Relaxed structures from a DFT study of these cases:
- MoF6 adsorbed on a full inhibitor layer of trimethoxy(propyl)silane (bound by Si(nPr)(OMe)3 + H* → SiC5H13O2* + CH4O; 2.8 per nm²) on amorphous SiO2 with 4.1 OH per nm²
- the reaction O-[C5H13O2Si]* + MoF6 → O-MoF5* + [C5H13O2Si]F at a full inhibitor layer of trimethoxy(propyl)silane (bound by Si(nPr)(OMe)3 + H* → SiC5H13O2* + CH4O; 2.8 per nm²) on amorphous SiO2 with 4.1 OH per nm²
- the reaction MoF6 → MoF5* + F* at a full inhibitor layer of trimethoxy(propyl)silane (bound by Si(nPr)(OMe)3 + H* → SiC5H13O2* + CH4O; 2.8 per nm²) on amorphous SiO2 with 4.1 OH per nm²
- the reaction O-H* + MoF6 → O-MoF5* + HF at a full inhibitor layer of trimethoxy(propyl)silane (bound by Si(nPr)(OMe)3 + H* → SiC5H13O2* + CH4O; 2.8 per nm²) on amorphous SiO2 with 4.1 OH per nm²
- MoF6 adsorbed on a full inhibitor layer of trimethoxy(propyl)silane (bound by Si(nPr)(OMe)3 + H* → SiC5H13O2* + CH4O; 2.8 per nm²), less one molecule per cell, on amorphous SiO2 with 4.1 OH per nm²
- the reaction MoF6 → MoF5* + F* at a full inhibitor layer of trimethoxy(propyl)silane (bound by Si(nPr)(OMe)3 + H* → SiC5H13O2* + CH4O; 2.8 per nm²), less one molecule per cell, on amorphous SiO2 with 4.1 OH per nm²
- the reaction O-H* + MoF6 → O-MoF5* + HF at a full inhibitor layer of trimethoxy(propyl)silane (bound by Si(nPr)(OMe)3 + H* → SiC5H13O2* + CH4O; 2.8 per nm²), less one molecule per cell, on amorphous SiO2 with 4.1 OH per nm²
- the reaction O-[C5H13O2Si]* + MoF6 → O-MoF5* + [C5H13O2Si]F at a full inhibitor layer of trimethoxy(propyl)silane (bound by Si(nPr)(OMe)3 + H* → SiC5H13O2* + CH4O; 2.8 per nm²), less one molecule per cell, on amorphous SiO2 with 4.1 OH per nm²

They can include metastable forms and reference structures, such as a clean host or a free molecule. Learned potentials proposed many of the starting structures, and made any amorphous part.

A slab (C15F5H47MoO66Si32), relaxed in r2SCAN+rVV10 with the first 34 atoms held:
166
Lattice="12.0481 0 0 -0.1842 12.0409 0 0 0 27.5" pbc="T T F"
H 6.495 8.504 6
H 1.397 2.37 6.221
H 5.891 4.253 6.189
H 11.44 11.547 6.235
O 0.269 11.591 6.618
O 0.771 2.226 6.933
O 8.161 3.645 7.092
H 10.633 4.226 7.212
Si 6.606 3.958 7.436
Si 6.571 8.685 7.449
Si 0.771 0.764 7.654
O 7.192 10.182 7.743
H 2.94 4.14 7.884
Si 9.444 3.98 8.027
O 5.941 2.668 8.148
O 7.549 7.546 8.092
O 5.076 8.57 8.086
O 2.237 0.405 8.21
O 6.488 5.182 8.481
O 9.145 0.083 8.704
O 11.695 0.874 8.784
O 9.067 5.368 8.81
O 3.884 10.753 8.875
O 9.703 2.679 8.951
Si 7.654 6.183 8.968
Si 7.948 10.878 9
Si 3.326 0.06 9.347
Si 10.2 1.178 9.301
Si 4.285 9.267 9.312
O 8.806 9.659 9.647
O 2.968 8.441 9.835
O 6.863 11.426 10.101
O 5.329 9.28 10.562
O 2.308 11.819 10.685
Si 3.01 4.305 9.324
O 3.025 5.898 9.464
O 4.47 1.161 9.659
Si 5.352 2.516 9.656
O 4.37 3.742 9.989
O 1.786 3.609 10.127
O 7.301 6.465 10.514
Si 2.85 7.025 10.577
O 6.529 2.626 10.771
O 10.331 1.103 10.907
Si 9.188 9.469 11.222
O 1.401 6.785 11.272
O 11.727 3.29 11.54
O 10.659 10.027 11.513
Si 1.296 3.327 11.646
O 4.122 7.043 11.596
O 9.028 3.18 11.735
O 9 7.958 11.741
Si 7.105 11.48 11.715
Si 10.445 2.382 11.909
Si 4.977 8.402 11.921
Si 7.594 2.458 11.971
Si 7.665 7.056 11.969
Si 1.973 0.305 12.114
O 7.903 0.875 12.093
O 8.177 10.361 12.101
O 1.96 1.937 12.186
O 0.28 11.86 12.32
O 6.405 7.945 12.529
O 1.726 4.575 12.621
Si 1.179 6.112 12.738
Si 11.385 10.658 12.811
O 5.882 11.241 12.753
O 3.993 9.274 12.866
O 7.974 5.88 13.012
O 2.692 11.621 13.245
O 10.714 1.88 13.411
O 11.726 6.07 13.354
O 0.22 9.414 13.354
O 7.061 2.857 13.456
O 1.922 7.2 13.705
Si 3.323 10.297 13.932
O 10.351 11.335 13.883
Si 1.115 8.489 14.334
Si 5.905 11.312 14.395
Si 10.287 0.786 14.516
Si 8.515 5.644 14.527
O 9.174 4.148 14.607
H 1.016 2.733 14.733
O 6.212 0.811 14.818
Si 7.346 1.946 14.773
O 9.684 6.754 14.819
O 8.749 1.16 14.913
Si 11.268 6.484 14.881
H 4.776 7.77 14.884
O 2.277 9.472 14.863
O 4.471 10.805 14.931
H 2.527 1.872 15.142
H 9.983 4.076 15.128
O 7.027 10.387 15.091
O 0.057 7.808 15.357
H 9.609 9.311 15.353
C 1.804 2.619 15.484
H 2.315 3.576 15.597
O 7.346 5.745 15.614
O 11.144 0.975 15.851
O 11.61 5.255 15.889
H 7.054 6.639 15.907
C 4.937 7.768 15.964
O 6.966 2.838 16.122
F 4.732 4.266 16.327
H 4.721 6.771 16.347
O 6.303 8.066 16.258
H 4.264 8.489 16.43
C 9.671 9.538 16.416
Si 6.946 9.561 16.522
H 9.95 10.586 16.54
O 0.935 11.598 16.596
O 1.249 2.259 16.744
Si 0.309 0.943 16.948
H 2.314 6.667 16.911
H 10.431 8.905 16.869
F 4.755 1.711 16.95
H 2.463 10.312 17.034
O 8.435 9.279 17.072
H 9.392 2.806 17.322
Mo 5.739 3.194 17.438
H 4.908 10.542 17.438
H 8.96 4.53 17.469
Si 11.613 5.295 17.548
C 1.983 11.185 17.473
H 2.731 11.974 17.6
H 9.286 0.295 17.723
O 10.716 6.638 17.818
C 5.945 10.466 17.785
C 9.488 3.699 17.945
H 6.303 11.501 17.852
H 1.831 4.506 18.014
C 2.008 6.683 17.963
O 10.867 3.985 18.149
F 6.565 4.68 18.133
H 1.341 7.547 18.065
C 1.248 5.39 18.288
H 1.584 10.908 18.455
H 3.735 7.819 18.64
C 11.816 0.934 18.714
F 6.679 2.164 18.654
F 4.417 3.415 18.722
H 3.946 6.065 18.728
H 11.001 10.891 18.657
C 9.419 0.08 18.787
H 9.02 3.5 18.911
C 3.227 6.877 18.856
H 9.534 7.864 18.937
H 11.384 1.904 18.968
H 8.595 11.273 19.034
C 10.273 7.079 19.094
H 5.736 8.749 19.092
C 10.691 11.832 19.127
C 5.98 9.814 19.174
H 0.704 0.88 19.284
H 9.059 0.951 19.339
H 1.104 5.317 19.375
H 6.998 9.853 19.57
H 9.809 6.262 19.655
H 11.108 7.48 19.678
H 3.988 10.397 19.792
H 2.934 6.893 19.908
C 5.019 10.487 20.145
H 5.244 11.553 20.236
H 10.772 11.667 20.206
H 5.072 10.041 21.14

A slab (C15H48O66Si32), relaxed in r2SCAN+rVV10 with the first 34 atoms held:
161
Lattice="12.0481 0 0 -0.1842 12.0409 0 0 0 30" pbc="T T F"
H 6.495 8.504 6
H 1.397 2.37 6.221
H 5.891 4.253 6.189
H 11.44 11.547 6.235
O 0.269 11.591 6.618
O 0.771 2.226 6.933
O 8.161 3.645 7.092
H 10.633 4.226 7.212
Si 6.606 3.958 7.436
Si 6.571 8.685 7.449
Si 0.771 0.764 7.654
O 7.192 10.182 7.744
H 2.94 4.14 7.884
Si 9.444 3.98 8.027
O 5.941 2.668 8.148
O 7.549 7.546 8.092
O 5.076 8.57 8.086
O 2.237 0.405 8.21
O 6.488 5.182 8.481
O 9.145 0.083 8.704
O 11.695 0.874 8.784
O 9.067 5.368 8.81
O 3.884 10.753 8.875
O 9.703 2.679 8.951
Si 7.654 6.183 8.968
Si 7.948 10.878 9.001
Si 3.326 0.06 9.346
Si 10.2 1.178 9.301
Si 4.285 9.267 9.312
O 8.806 9.659 9.647
O 2.968 8.441 9.835
O 6.863 11.426 10.101
O 5.329 9.28 10.562
O 2.308 11.819 10.685
Si 3.013 4.304 9.329
O 3.026 5.899 9.474
O 4.469 1.161 9.659
Si 5.359 2.513 9.659
O 4.374 3.74 9.99
O 1.79 3.618 10.142
O 7.32 6.452 10.525
Si 2.849 7.027 10.584
O 6.538 2.617 10.77
O 10.353 1.116 10.903
Si 9.184 9.475 11.219
O 1.406 6.787 11.294
O 10.66 10.032 11.481
O 11.729 3.306 11.562
O 4.122 7.049 11.604
Si 1.297 3.336 11.661
O 9.018 7.96 11.74
Si 7.11 11.493 11.715
O 9.034 3.186 11.752
Si 10.45 2.386 11.92
Si 4.989 8.4 11.921
O 7.96 0.87 12.046
Si 7.603 2.444 11.977
Si 7.688 7.058 11.972
Si 1.977 0.311 12.11
O 8.151 10.341 12.1
O 1.96 1.941 12.195
O 0.29 11.854 12.325
O 6.415 7.929 12.526
O 1.734 4.579 12.644
Si 1.191 6.117 12.764
Si 11.391 10.644 12.783
O 5.883 11.333 12.767
O 4.03 9.284 12.88
O 8.028 5.913 13.045
O 2.709 11.629 13.233
O 0.233 9.397 13.311
O 10.733 1.842 13.403
O 7.042 2.808 13.449
O 11.745 6.082 13.403
O 1.936 7.212 13.726
O 10.336 11.289 13.844
Si 3.341 10.311 13.928
Si 1.123 8.513 14.329
Si 5.899 11.372 14.412
Si 10.252 0.74 14.474
Si 8.601 5.625 14.531
O 9.304 4.166 14.573
O 8.718 1.093 14.842
H 1.294 2.002 14.817
Si 7.342 1.977 14.834
H 4.592 7.649 14.787
O 6.196 0.833 14.943
Si 11.316 6.499 14.933
O 9.721 6.759 14.918
O 2.279 9.505 14.855
O 4.468 10.832 14.942
O 6.999 10.372 15.046
H 2.852 1.267 15.289
H 9.64 9.311 15.3
O 0.07 7.86 15.375
H 9.63 3.917 15.46
C 2.043 1.926 15.611
O 7.426 5.64 15.649
O 11.123 0.884 15.814
H 2.453 2.923 15.789
H 7.01 6.515 15.847
C 4.845 7.635 15.847
H 7.149 3.877 16.021
O 11.735 5.359 15.993
O 6.223 7.965 16.029
O 7.175 2.911 16.128
H 4.688 6.628 16.231
H 4.194 8.327 16.382
Si 6.866 9.442 16.394
C 9.568 9.561 16.357
H 9.644 10.642 16.473
O 0.343 10.95 16.666
O 1.466 1.452 16.822
Si 0.165 0.483 16.946
O 8.351 9.082 16.915
H 10.394 9.093 16.889
H 2.909 5.384 17.151
O 10.113 3.894 17.276
H 1.724 6.679 17.305
H 0.969 9.158 17.435
H 2.214 10.428 17.408
Si 11.355 4.952 17.534
H 8.986 6.659 17.598
C 1.155 10.223 17.583
H 4.837 10.184 17.575
H 6.102 11.378 17.626
C 5.913 10.302 17.736
H 1.243 3.495 17.836
C 2.433 6.062 17.864
H 8.992 2.421 18.163
H 9.522 0.02 18.306
C 9.245 3.467 18.327
H 8.325 4.053 18.309
H 3.204 6.721 18.266
O 10.858 6.214 18.431
C 0.741 4.246 18.452
C 9.551 6.771 18.526
H 0.91 10.474 18.621
C 11.538 0.722 18.653
H 11.265 1.777 18.745
H 9.641 7.834 18.741
H 6.538 7.723 18.752
H 10.414 10.827 18.912
C 1.746 5.281 18.976
C 10.152 11.886 19.019
C 6.292 9.847 19.154
H 9.724 3.578 19.306
H 0.324 3.691 19.302
H 9.004 6.291 19.343
H 4.909 8.178 19.256
H 7.361 10.017 19.312
H 0.299 0.571 19.377
C 5.972 8.38 19.417
H 2.505 4.766 19.573
H 1.236 5.976 19.649
H 5.765 10.47 19.883
C 9.835 0.106 20.434
H 6.21 8.1 20.445
H 9.534 1.15 20.554
H 8.792 11.52 20.682
H 10.437 11.947 21.167

A slab (C15F6H48MoO66Si32), relaxed in r2SCAN+rVV10 with the first 34 atoms held:
168
Lattice="12.0481 0 0 -0.1842 12.0409 0 0 0 27.5" pbc="T T F"
H 6.495 8.504 6
H 1.397 2.37 6.221
H 5.891 4.253 6.189
H 11.44 11.547 6.235
O 0.269 11.591 6.618
O 0.771 2.226 6.933
O 8.161 3.645 7.092
H 10.633 4.226 7.212
Si 6.606 3.958 7.436
Si 6.571 8.685 7.449
Si 0.771 0.764 7.654
O 7.192 10.182 7.743
H 2.94 4.14 7.884
Si 9.444 3.98 8.027
O 5.941 2.668 8.148
O 7.549 7.546 8.092
O 5.076 8.57 8.086
O 2.237 0.405 8.21
O 6.488 5.182 8.481
O 9.145 0.083 8.704
O 11.695 0.874 8.784
O 9.067 5.368 8.81
O 3.884 10.753 8.875
O 9.703 2.679 8.951
Si 7.654 6.183 8.968
Si 7.948 10.878 9
Si 3.326 0.06 9.347
Si 10.2 1.178 9.301
Si 4.285 9.267 9.312
O 8.806 9.659 9.647
O 2.968 8.441 9.835
O 6.863 11.426 10.101
O 5.329 9.28 10.562
O 2.308 11.819 10.685
Si 3.001 4.3 9.327
O 2.994 5.893 9.482
O 4.47 1.163 9.661
Si 5.352 2.52 9.656
O 4.366 3.745 9.988
O 1.781 3.587 10.123
O 7.303 6.458 10.519
Si 2.838 7.029 10.588
O 6.542 2.644 10.756
O 10.346 1.111 10.905
Si 9.195 9.475 11.22
O 1.399 6.803 11.31
O 10.677 10.009 11.502
O 11.743 3.289 11.583
O 4.122 7.045 11.595
Si 1.314 3.321 11.654
O 8.999 7.962 11.738
Si 7.116 11.492 11.711
O 9.046 3.191 11.757
Si 10.456 2.375 11.927
Si 4.97 8.407 11.923
Si 7.604 2.466 11.959
Si 7.657 7.075 11.962
Si 1.991 0.301 12.123
O 7.927 0.886 12.05
O 8.182 10.367 12.098
O 1.981 1.932 12.192
O 0.298 11.852 12.329
O 6.402 7.958 12.529
O 1.776 4.579 12.604
Si 1.216 6.106 12.774
Si 11.409 10.637 12.8
O 5.891 11.287 12.754
O 3.996 9.275 12.876
O 7.95 5.917 13.042
O 0.267 9.403 13.33
O 2.721 11.625 13.252
O 10.708 1.843 13.419
O 7.046 2.845 13.434
O 11.785 6.016 13.444
O 1.956 7.202 13.734
Si 3.344 10.301 13.949
O 10.355 11.285 13.865
Si 1.152 8.501 14.346
Si 5.91 11.368 14.393
Si 10.251 0.731 14.498
Si 8.529 5.782 14.542
H 0.586 3.09 14.591
O 8.695 1.075 14.814
Si 7.331 1.937 14.754
O 9.049 4.278 14.761
O 9.718 6.865 14.766
O 6.134 0.865 14.854
H 2.139 2.259 14.901
Si 11.29 6.519 14.927
O 2.297 9.492 14.893
O 4.511 10.782 14.939
O 7.089 10.499 15.065
C 1.42 2.987 15.29
H 1.917 3.95 15.392
O 0.078 7.852 15.369
H 9.775 9.331 15.43
O 7.361 6.173 15.645
H 9.379 4.025 15.653
H 5.02 7.686 15.816
O 11.053 0.879 15.869
F 7.206 2.827 16.046
H 7.309 7.104 16.009
O 11.538 5.4 16.056
H 6.5 5.425 16.341
C 9.928 9.479 16.498
O 1.127 11.964 16.465
O 0.941 2.6 16.573
F 4.3 2.754 16.606
Si 7.249 10.049 16.643
H 10.79 10.131 16.642
H 3.318 0.431 16.668
O 6.721 8.469 16.722
C 5.313 8.155 16.758
Si 0.281 1.139 16.852
H 4.711 9.051 16.902
O 5.77 4.919 16.966
H 10.112 8.518 16.974
F 3.151 5.048 17.092
O 8.791 10.098 17.097
H 2.686 10.804 17.1
C 2.375 11.848 17.147
O 10.001 3.748 17.279
H 6.79 0.172 17.452
Si 10.93 5.096 17.541
H 5.134 7.466 17.584
H 5.254 11.134 17.613
O 9.926 6.358 17.83
C 6.336 11.199 17.774
Mo 4.522 4.071 17.885
H 1.867 6.867 17.888
H 0.288 7.637 18.043
H 8.824 2.275 18.091
H 2.479 0.106 18.198
H 8.128 3.902 18.182
C 9.051 3.326 18.265
H 0.985 4.328 18.343
H 10.133 11.613 18.446
C 11.841 1.094 18.632
C 1.131 7.23 18.608
H 11.165 1.934 18.812
F 5.744 3.014 18.796
C 0.165 4.855 18.844
F 3.188 3.191 18.864
H 8.169 6.492 18.903
H 11.692 10.995 18.938
C 9.238 6.689 19.025
C 10.996 11.829 19.083
H 0.683 1.306 19.238
H 9.375 7.754 19.228
H 1.581 8.054 19.165
H 9.457 3.438 19.275
F 4.559 5.313 19.267
C 6.663 11.038 19.267
H 6.707 8.864 19.363
H 7.741 11.148 19.412
H 11.838 4.142 19.588
C 0.691 6.116 19.551
H 5.127 9.567 19.71
C 6.203 9.705 19.846
H 6.19 11.856 19.818
H 9.604 6.118 19.884
H 1.536 5.822 20.181
H -0.074 6.505 20.231
C 10.548 11.874 20.538
H 10.004 0.634 20.694
H 10.081 10.936 20.846
H 6.412 9.647 20.915
H 11.577 0.023 21.205

A slab (C15F6H48MoO66Si32), relaxed in r2SCAN+rVV10 with the first 34 atoms held:
168
Lattice="12.0481 0 0 -0.1842 12.0409 0 0 0 27.5" pbc="T T F"
H 6.495 8.504 6
H 1.397 2.37 6.221
H 5.891 4.253 6.189
H 11.44 11.547 6.235
O 0.269 11.591 6.618
O 0.771 2.226 6.933
O 8.161 3.645 7.092
H 10.633 4.226 7.212
Si 6.606 3.958 7.436
Si 6.571 8.685 7.449
Si 0.771 0.764 7.654
O 7.192 10.182 7.743
H 2.94 4.14 7.884
Si 9.444 3.98 8.027
O 5.941 2.668 8.148
O 7.549 7.546 8.092
O 5.076 8.57 8.086
O 2.237 0.405 8.21
O 6.488 5.182 8.481
O 9.145 0.083 8.704
O 11.695 0.874 8.784
O 9.067 5.368 8.81
O 3.884 10.753 8.875
O 9.703 2.679 8.951
Si 7.654 6.183 8.968
Si 7.948 10.878 9
Si 3.326 0.06 9.347
Si 10.2 1.178 9.301
Si 4.285 9.267 9.312
O 8.806 9.659 9.647
O 2.968 8.441 9.835
O 6.863 11.426 10.101
O 5.329 9.28 10.562
O 2.308 11.819 10.685
Si 3.001 4.3 9.327
O 2.991 5.893 9.483
O 4.47 1.164 9.661
Si 5.352 2.52 9.655
O 4.367 3.746 9.987
O 1.781 3.586 10.123
O 7.303 6.457 10.52
Si 2.837 7.03 10.589
O 6.542 2.644 10.755
O 10.346 1.111 10.905
Si 9.195 9.474 11.22
O 1.398 6.807 11.312
O 10.677 10.008 11.502
O 11.742 3.29 11.58
O 4.122 7.045 11.595
Si 1.313 3.322 11.653
O 8.998 7.961 11.739
Si 7.116 11.491 11.711
O 9.046 3.191 11.755
Si 10.457 2.376 11.926
Si 4.969 8.407 11.923
O 7.928 0.886 12.049
Si 7.605 2.465 11.957
Si 7.657 7.073 11.964
Si 1.99 0.302 12.122
O 8.183 10.367 12.098
O 1.979 1.933 12.192
O 0.297 11.853 12.325
O 6.401 7.958 12.529
O 1.773 4.581 12.603
Si 1.213 6.107 12.775
Si 11.411 10.637 12.798
O 5.892 11.285 12.754
O 3.995 9.275 12.875
O 7.947 5.916 13.044
O 0.272 9.404 13.325
O 2.72 11.625 13.252
O 10.711 1.843 13.417
O 7.047 2.843 13.432
O 11.782 6.019 13.444
O 1.954 7.201 13.739
Si 3.343 10.301 13.949
O 10.358 11.285 13.865
Si 1.15 8.502 14.345
Si 5.911 11.365 14.393
Si 10.256 0.732 14.497
Si 8.528 5.772 14.543
H 0.574 3.156 14.596
O 9.064 4.271 14.749
O 8.699 1.073 14.811
Si 7.334 1.935 14.752
O 9.711 6.862 14.768
O 6.139 0.863 14.854
H 2.121 2.309 14.893
Si 11.285 6.523 14.927
O 2.296 9.493 14.894
O 4.511 10.782 14.937
O 7.087 10.492 15.066
C 1.408 3.035 15.294
H 1.913 3.993 15.411
O 0.07 7.859 15.366
H 9.747 9.326 15.434
H 9.392 4.015 15.64
O 7.361 6.144 15.653
H 5.019 7.66 15.778
O 11.058 0.883 15.867
F 7.217 2.83 16.041
H 7.302 7.076 16.007
O 11.538 5.406 16.058
H 6.519 5.389 16.402
O 1.153 12.005 16.438
F 4.346 2.797 16.473
C 9.907 9.476 16.501
H 3.352 0.45 16.596
O 0.923 2.633 16.57
Si 7.229 10.033 16.643
H 10.762 10.139 16.638
C 5.296 8.131 16.724
O 6.702 8.452 16.708
Si 0.29 1.158 16.841
H 4.686 9.023 16.859
H 10.108 8.517 16.975
O 5.815 4.9 17.056
O 8.767 10.079 17.112
H 2.702 10.854 17.115
C 2.406 11.904 17.114
F 3.193 5.021 17.212
O 10.012 3.737 17.273
H 6.709 0.15 17.439
Si 10.928 5.092 17.539
H 5.108 7.44 17.546
H 5.219 11.062 17.633
O 9.915 6.346 17.828
C 6.3 11.17 17.774
Mo 4.565 3.965 17.892
H 1.869 6.871 17.9
H 0.285 7.638 18.013
H 2.527 0.217 18.148
H 8.841 2.248 18.065
H 8.141 3.872 18.184
C 9.066 3.297 18.254
H 0.991 4.347 18.359
H 10.121 11.644 18.413
C 11.859 1.091 18.623
C 1.117 7.242 18.6
F 5.784 2.816 18.689
F 3.23 2.968 18.748
H 11.199 1.939 18.824
C 0.161 4.867 18.85
H 8.139 6.446 18.874
H 11.671 10.986 18.879
C 9.203 6.658 19.015
C 10.992 11.829 19.049
H 0.706 1.274 19.229
H 9.322 7.723 19.226
H 1.553 8.077 19.154
H 9.475 3.394 19.265
C 6.655 11.035 19.263
F 4.595 5.044 19.4
H 6.81 8.867 19.361
H 7.729 11.199 19.391
H 11.835 4.156 19.596
C 0.663 6.141 19.551
H 5.203 9.491 19.738
H 6.15 11.832 19.817
H 9.564 6.087 19.875
C 6.273 9.683 19.853
H 1.494 5.863 20.206
H 11.928 6.535 20.206
C 10.555 11.845 20.508
H 10.032 0.618 20.691
H 10.066 10.91 20.792
H 6.505 9.638 20.919
H 11.408 11.995 21.174

A slab (C15H48O66Si32), relaxed in r2SCAN+rVV10 with the first 34 atoms held:
161
Lattice="12.0481 0 0 -0.1842 12.0409 0 0 0 30" pbc="T T F"
H 6.495 8.504 6
H 1.397 2.37 6.221
H 5.891 4.253 6.189
H 11.44 11.547 6.235
O 0.269 11.591 6.618
O 0.771 2.226 6.933
O 8.161 3.645 7.092
H 10.633 4.226 7.212
Si 6.606 3.958 7.436
Si 6.571 8.685 7.449
Si 0.771 0.764 7.654
O 7.192 10.182 7.744
H 2.94 4.14 7.884
Si 9.444 3.98 8.027
O 5.941 2.668 8.148
O 7.549 7.546 8.092
O 5.076 8.57 8.086
O 2.237 0.405 8.21
O 6.488 5.182 8.481
O 9.145 0.083 8.704
O 11.695 0.874 8.784
O 9.067 5.368 8.81
O 3.884 10.753 8.875
O 9.703 2.679 8.951
Si 7.654 6.183 8.968
Si 7.948 10.878 9.001
Si 3.326 0.06 9.346
Si 10.2 1.178 9.301
Si 4.285 9.267 9.312
O 8.806 9.659 9.647
O 2.968 8.441 9.835
O 6.863 11.426 10.101
O 5.329 9.28 10.562
O 2.308 11.819 10.685
Si 3.018 4.296 9.327
O 3.034 5.89 9.477
O 4.472 1.158 9.659
Si 5.364 2.508 9.664
O 4.376 3.733 9.994
O 1.788 3.602 10.126
O 7.305 6.453 10.517
Si 2.854 7.027 10.575
O 6.53 2.604 10.794
O 10.347 1.102 10.902
Si 9.175 9.464 11.22
O 1.395 6.817 11.255
O 11.713 3.296 11.54
O 10.645 10.029 11.49
Si 1.279 3.332 11.639
O 4.114 7.05 11.609
O 9.014 7.947 11.732
Si 7.101 11.477 11.719
O 9.028 3.162 11.771
Si 10.447 2.366 11.924
Si 4.985 8.401 11.926
Si 7.599 2.418 12
Si 7.677 7.054 11.964
Si 1.964 0.315 12.104
O 7.963 0.847 12.051
O 8.138 10.322 12.105
O 1.946 1.947 12.2
O 0.275 11.858 12.296
O 6.413 7.933 12.517
O 1.69 4.602 12.601
Si 1.149 6.141 12.708
Si 11.404 10.635 12.775
O 5.878 11.324 12.779
O 4.02 9.275 12.895
O 8.001 5.891 13.019
O 2.68 11.621 13.234
O 11.685 6.151 13.299
O 0.28 9.397 13.26
O 10.77 1.825 13.403
O 7.062 2.754 13.489
O 1.904 7.189 13.714
Si 3.322 10.307 13.93
O 10.396 11.26 13.894
Si 1.114 8.502 14.313
Si 5.901 11.316 14.428
Si 10.324 0.726 14.497
O 9.33 4.152 14.507
Si 8.582 5.597 14.5
H 1.586 3.589 14.743
O 8.785 1.051 14.848
Si 7.401 1.92 14.869
Si 11.279 6.522 14.853
O 9.688 6.735 14.89
H 4.17 6.96 14.883
O 2.256 9.499 14.867
O 4.438 10.847 14.945
O 6.279 0.754 15.004
O 6.93 10.224 15.03
H 10.029 4.043 15.163
H 3.867 2.788 15.259
H 3.808 4.533 15.318
O 0.011 7.881 15.33
H 2.282 0.583 15.567
O 7.385 5.542 15.586
O 5.897 7.778 15.643
H 6.846 6.362 15.676
O 11.236 0.919 15.814
C 1.927 3.571 15.78
C 3.46 3.631 15.829
O 11.711 5.317 15.84
C 4.556 7.328 15.834
H 9.487 9.785 15.872
H 7.228 3.828 16.033
H 1.581 2.618 16.187
O 7.26 2.862 16.158
H 3.911 8.134 16.182
Si 6.646 9.122 16.223
C 2.403 0.285 16.612
H 4.543 6.518 16.565
Si 0.985 4.858 16.712
O 8.066 8.493 16.672
H 2.238 11.236 16.665
C 9.272 9.229 16.785
H 3.354 0.676 16.971
O 1.962 6.144 16.975
H 10.08 8.522 16.958
O 11.585 10.795 17.121
Si 11.837 0.385 17.234
H 5.116 3.538 17.232
C 4.027 3.595 17.243
H 8.714 0.064 17.301
O 1.357 0.816 17.423
H 4.645 9.762 17.512
C 5.724 9.908 17.639
H 9.225 9.923 17.628
H 5.874 10.991 17.574
H 0.231 8.972 17.684
H 3.656 2.726 17.793
H 3.738 4.486 17.808
H 2.243 7.969 17.859
H 8.319 1.601 18.052
O 0.311 4.36 18.115
C 1.993 6.944 18.142
C 0.091 9.958 18.122
C 8.527 0.551 18.261
H 10.783 2.151 18.531
H 6.415 7.297 18.489
H 1.058 10.334 18.476
H 7.624 0.11 18.687
C 10.983 1.089 18.722
H 1.033 6.944 18.666
H 2.766 6.579 18.826
H 1.483 2.84 18.916
C 6.164 9.39 19.016
H 11.464 9.87 18.98
H 4.801 7.707 19.081
H 7.237 9.563 19.146
C 9.704 0.397 19.211
C 1.045 3.801 19.197
C 5.868 7.908 19.211
H 9.718 11.375 19.387
H 11.736 1.071 19.518
H 1.841 4.472 19.531
H 5.662 9.969 19.799
H 0.351 3.648 20.023
H 9.431 0.814 20.186
H 6.152 7.571 20.209
